Relaxed surfaces of La3YO6 (R-3)

Miller indices refer to the conventional cell with roughly a = 10.1 Å, c = 11.8 Å. A slab's termination, or an adsorbate's site, needn't be the most stable one. Unless it was free, the lattice is the bulk crystal's, which may come from another functional.

A (21-34) slab (24 La, 48 O and 8 Y atoms), relaxed in RPBE:
80
Lattice="7.1336 0 0 0.4483 22.7655 0 0 0 23.4749" pbc="T T F"
O 4.599 11.323 7.948
La 4.926 3.275 8.036
O 6.161 13.843 8.068
La 0.278 7.156 8.181
O 6.705 4.974 8.263
La 3.851 13.625 8.271
O 2.867 2.486 8.419
O 1.557 22.163 8.402
O 2.5 7.544 8.468
Y 6.745 11.743 8.454
O 4.12 15.922 8.534
O 0.295 9.553 8.641
O 7.012 18.41 8.619
Y 3.142 0.202 8.691
O 5.315 1.155 8.679
La 2.845 9.978 8.681
La 6.509 16.127 8.809
O 1.845 12.199 8.858
O 4.052 20.795 8.865
La 1.718 19.91 9.003
O 4.418 4.45 10.024
La 7.011 0.437 10.102
O 6.102 7.154 10.126
La 5.326 19.403 10.073
La 3.555 6.741 10.443
O 1.146 15.49 10.412
Y 6.607 4.885 10.598
O 3.785 9.292 10.645
O 6.563 11.782 10.631
Y 3.349 16.293 10.587
O 2.994 18.539 10.617
O 7.351 20.732 10.645
O 2.436 0.628 10.695
La 2.517 3.091 10.741
O 3.731 13.899 10.685
O 5.565 16.868 10.903
O 0.108 2.773 10.991
O 1.616 5.486 11.023
La 6.319 9.362 11.024
La 1.462 13.145 11.151
La 4.999 12.651 12.324
O 5.905 0.257 12.484
La 7.276 16.433 12.451
O 4.846 20.31 12.452
O 0.896 8.927 12.572
La 3.944 22.705 12.734
O 3.577 2.402 12.78
O 6.243 5.064 12.83
O 2.73 11.897 12.79
O 7.031 14.014 12.844
O 2.676 16.504 12.83
O 3.467 7.256 12.858
Y 3.112 9.503 12.888
Y 6.988 20.91 12.877
La 2.906 19.054 13.032
O 5.315 10.305 13.063
O 7.493 18.642 13.349
La 6.135 2.593 13.373
La 1.135 6.393 13.402
O 2.043 21.345 13.451
La 4.743 5.885 14.472
O 2.409 5.001 14.61
O 4.616 13.597 14.617
La 7.085 9.668 14.666
O 0.698 1.875 14.796
Y 2.871 2.828 14.784
La 3.616 15.818 14.794
O 6.166 16.243 14.833
O 6.583 7.385 14.856
O 2.341 9.873 14.941
Y 6.85 14.053 15.021
O 3.961 18.251 15.007
O 3.146 0.544 15.056
O 4.904 3.632 15.073
La 2.61 12.17 15.204
O 6.89 20.822 15.212
La 6.183 18.64 15.294
O 0.3 11.953 15.407
La 1.535 22.52 15.439
O 1.862 14.472 15.527

A (21-34) slab with H added as an adsorbate (1 H, 24 La, 48 O and 8 Y atoms), relaxed in RPBE with the first 40 atoms held:
81
Lattice="7.1336 0 0 0.4483 22.7655 0 0 0 23.4749" pbc="T T F"
O 4.599 11.323 6.698
La 4.926 3.275 6.786
O 6.161 13.843 6.818
La 0.278 7.156 6.931
O 6.705 4.974 7.013
La 3.851 13.625 7.021
O 2.867 2.486 7.169
O 2.5 7.544 7.218
Y 6.745 11.743 7.204
O 1.557 22.163 7.152
O 4.12 15.922 7.284
Y 3.142 0.202 7.441
O 5.315 1.155 7.429
O 0.295 9.553 7.391
La 2.845 9.978 7.431
O 7.012 18.41 7.369
O 1.845 12.199 7.608
La 6.509 16.127 7.559
O 4.052 20.795 7.615
La 1.718 19.91 7.753
O 4.418 4.45 8.774
La 5.326 19.403 8.823
La 7.011 0.437 8.852
O 6.102 7.154 8.876
La 3.555 6.741 9.193
O 1.146 15.49 9.162
Y 6.607 4.885 9.348
Y 3.349 16.293 9.337
O 2.436 0.628 9.445
O 3.785 9.292 9.395
O 6.563 11.782 9.381
O 3.731 13.899 9.435
O 2.994 18.539 9.367
O 7.351 20.732 9.395
La 2.517 3.091 9.491
O 0.108 2.773 9.741
O 5.565 16.868 9.653
O 1.616 5.486 9.773
La 6.319 9.362 9.774
La 1.462 13.145 9.901
La 5.005 12.668 11.06
O 5.905 0.284 11.22
La 7.268 16.437 11.209
O 4.808 20.381 11.157
O 0.901 8.873 11.338
O 2.737 11.874 11.533
La 3.904 22.666 11.495
O 3.609 2.45 11.594
O 6.223 5.008 11.623
O 3.49 7.254 11.642
Y 3.111 9.541 11.627
O 7.021 14.015 11.588
O 2.674 16.522 11.593
Y 6.968 20.868 11.624
O 5.325 10.288 11.823
La 2.912 19.031 11.785
La 6.128 2.513 11.989
La 1.149 6.397 12.147
O 7.497 18.659 12.119
O 2.014 21.357 12.211
La 4.744 5.984 13.171
O 2.486 4.994 13.345
La 7.099 9.697 13.418
O 4.614 13.599 13.353
Y 2.732 2.773 13.549
O 0.612 1.95 13.56
O 6.564 7.342 13.593
La 3.624 15.827 13.562
O 6.173 16.245 13.554
O 2.333 9.867 13.685
O 4.021 18.266 13.708
O 3.053 0.563 13.795
Y 6.847 14.056 13.774
O 6.849 20.881 13.918
La 2.627 12.188 13.961
O 4.891 3.515 14.146
O 0.3 11.941 14.123
La 6.209 18.606 14.114
O 1.866 14.44 14.216
La 1.449 22.458 14.208
H 5.507 3.202 14.827

A (21-34) slab with H added as an adsorbate (1 H, 24 La, 48 O and 8 Y atoms), relaxed in RPBE with the first 40 atoms held:
81
Lattice="7.1336 0 0 0.4483 22.7655 0 0 0 23.4749" pbc="T T F"
O 4.599 11.323 6.698
La 4.926 3.275 6.786
O 6.161 13.843 6.818
La 0.278 7.156 6.931
O 6.705 4.974 7.013
La 3.851 13.625 7.021
O 2.867 2.486 7.169
O 2.5 7.544 7.218
Y 6.745 11.743 7.204
O 1.557 22.163 7.152
O 4.12 15.922 7.284
Y 3.142 0.202 7.441
O 5.315 1.155 7.429
O 0.295 9.553 7.391
La 2.845 9.978 7.431
O 7.012 18.41 7.369
O 1.845 12.199 7.608
La 6.509 16.127 7.559
O 4.052 20.795 7.615
La 1.718 19.91 7.753
O 4.418 4.45 8.774
La 5.326 19.403 8.823
La 7.011 0.437 8.852
O 6.102 7.154 8.876
La 3.555 6.741 9.193
O 1.146 15.49 9.162
Y 6.607 4.885 9.348
Y 3.349 16.293 9.337
O 2.436 0.628 9.445
O 3.785 9.292 9.395
O 6.563 11.782 9.381
O 3.731 13.899 9.435
O 2.994 18.539 9.367
O 7.351 20.732 9.395
La 2.517 3.091 9.491
O 0.108 2.773 9.741
O 5.565 16.868 9.653
O 1.616 5.486 9.773
La 6.319 9.362 9.774
La 1.462 13.145 9.901
La 5.003 12.681 11.048
O 5.905 0.273 11.241
La 7.273 16.453 11.202
O 4.829 20.352 11.157
O 0.858 8.841 11.403
O 3.566 2.41 11.536
O 2.743 11.865 11.533
La 3.928 22.679 11.47
O 6.246 5.112 11.609
O 3.457 7.23 11.636
Y 3.118 9.527 11.644
O 7.021 14.006 11.581
O 2.688 16.517 11.591
Y 6.978 20.89 11.629
La 2.92 19.049 11.78
O 5.324 10.263 11.85
La 6.137 2.54 12.106
La 1.183 6.375 12.058
O 0.376 18.653 12.115
O 2.035 21.345 12.207
La 4.654 5.771 13.228
O 2.392 5.002 13.348
O 4.627 13.592 13.343
La 7.127 9.816 13.446
O 0.676 1.865 13.546
Y 2.831 2.752 13.536
O 6.173 16.238 13.528
La 3.642 15.86 13.557
O 2.324 9.901 13.691
O 4.024 18.267 13.721
O 3.128 0.541 13.793
O 4.866 3.624 13.829
Y 6.854 14.081 13.766
O 6.874 20.845 13.938
O 6.648 7.31 14.046
La 2.675 12.233 13.965
O 0.307 11.955 14.126
La 6.225 18.627 14.109
O 1.879 14.439 14.204
La 1.514 22.463 14.205
H 7.045 6.985 14.87
